Relaxed structures: WTe2 on antimonene

In the stack, the two sheets are strained by up to about 3% to share a cell.

The stack (Sb6Te8W4), relaxed in r2SCAN+rVV10:
18
Lattice="7.0679 0 0 -3.5339 6.1209 0 0 0 23.1004" pbc="T T F"
Sb 3.539 2.044 6.979
Sb -0.001 4.078 7.009
Sb 3.529 6.12 7.015
Sb 2.366 0.017 8.623
Sb 5.875 2.042 8.636
Sb 2.36 4.062 8.632
Te 0.319 2.211 12.495
Te 3.841 2.209 12.488
Te -1.46 5.259 12.506
Te 2.075 5.281 12.5
W 0.311 0.173 14.303
W 3.84 0.173 14.302
W -1.456 3.221 14.301
W 2.08 3.234 14.3
Te 0.313 2.212 16.105
Te 3.842 2.211 16.105
Te -1.458 5.267 16.104
Te 2.076 5.273 16.104
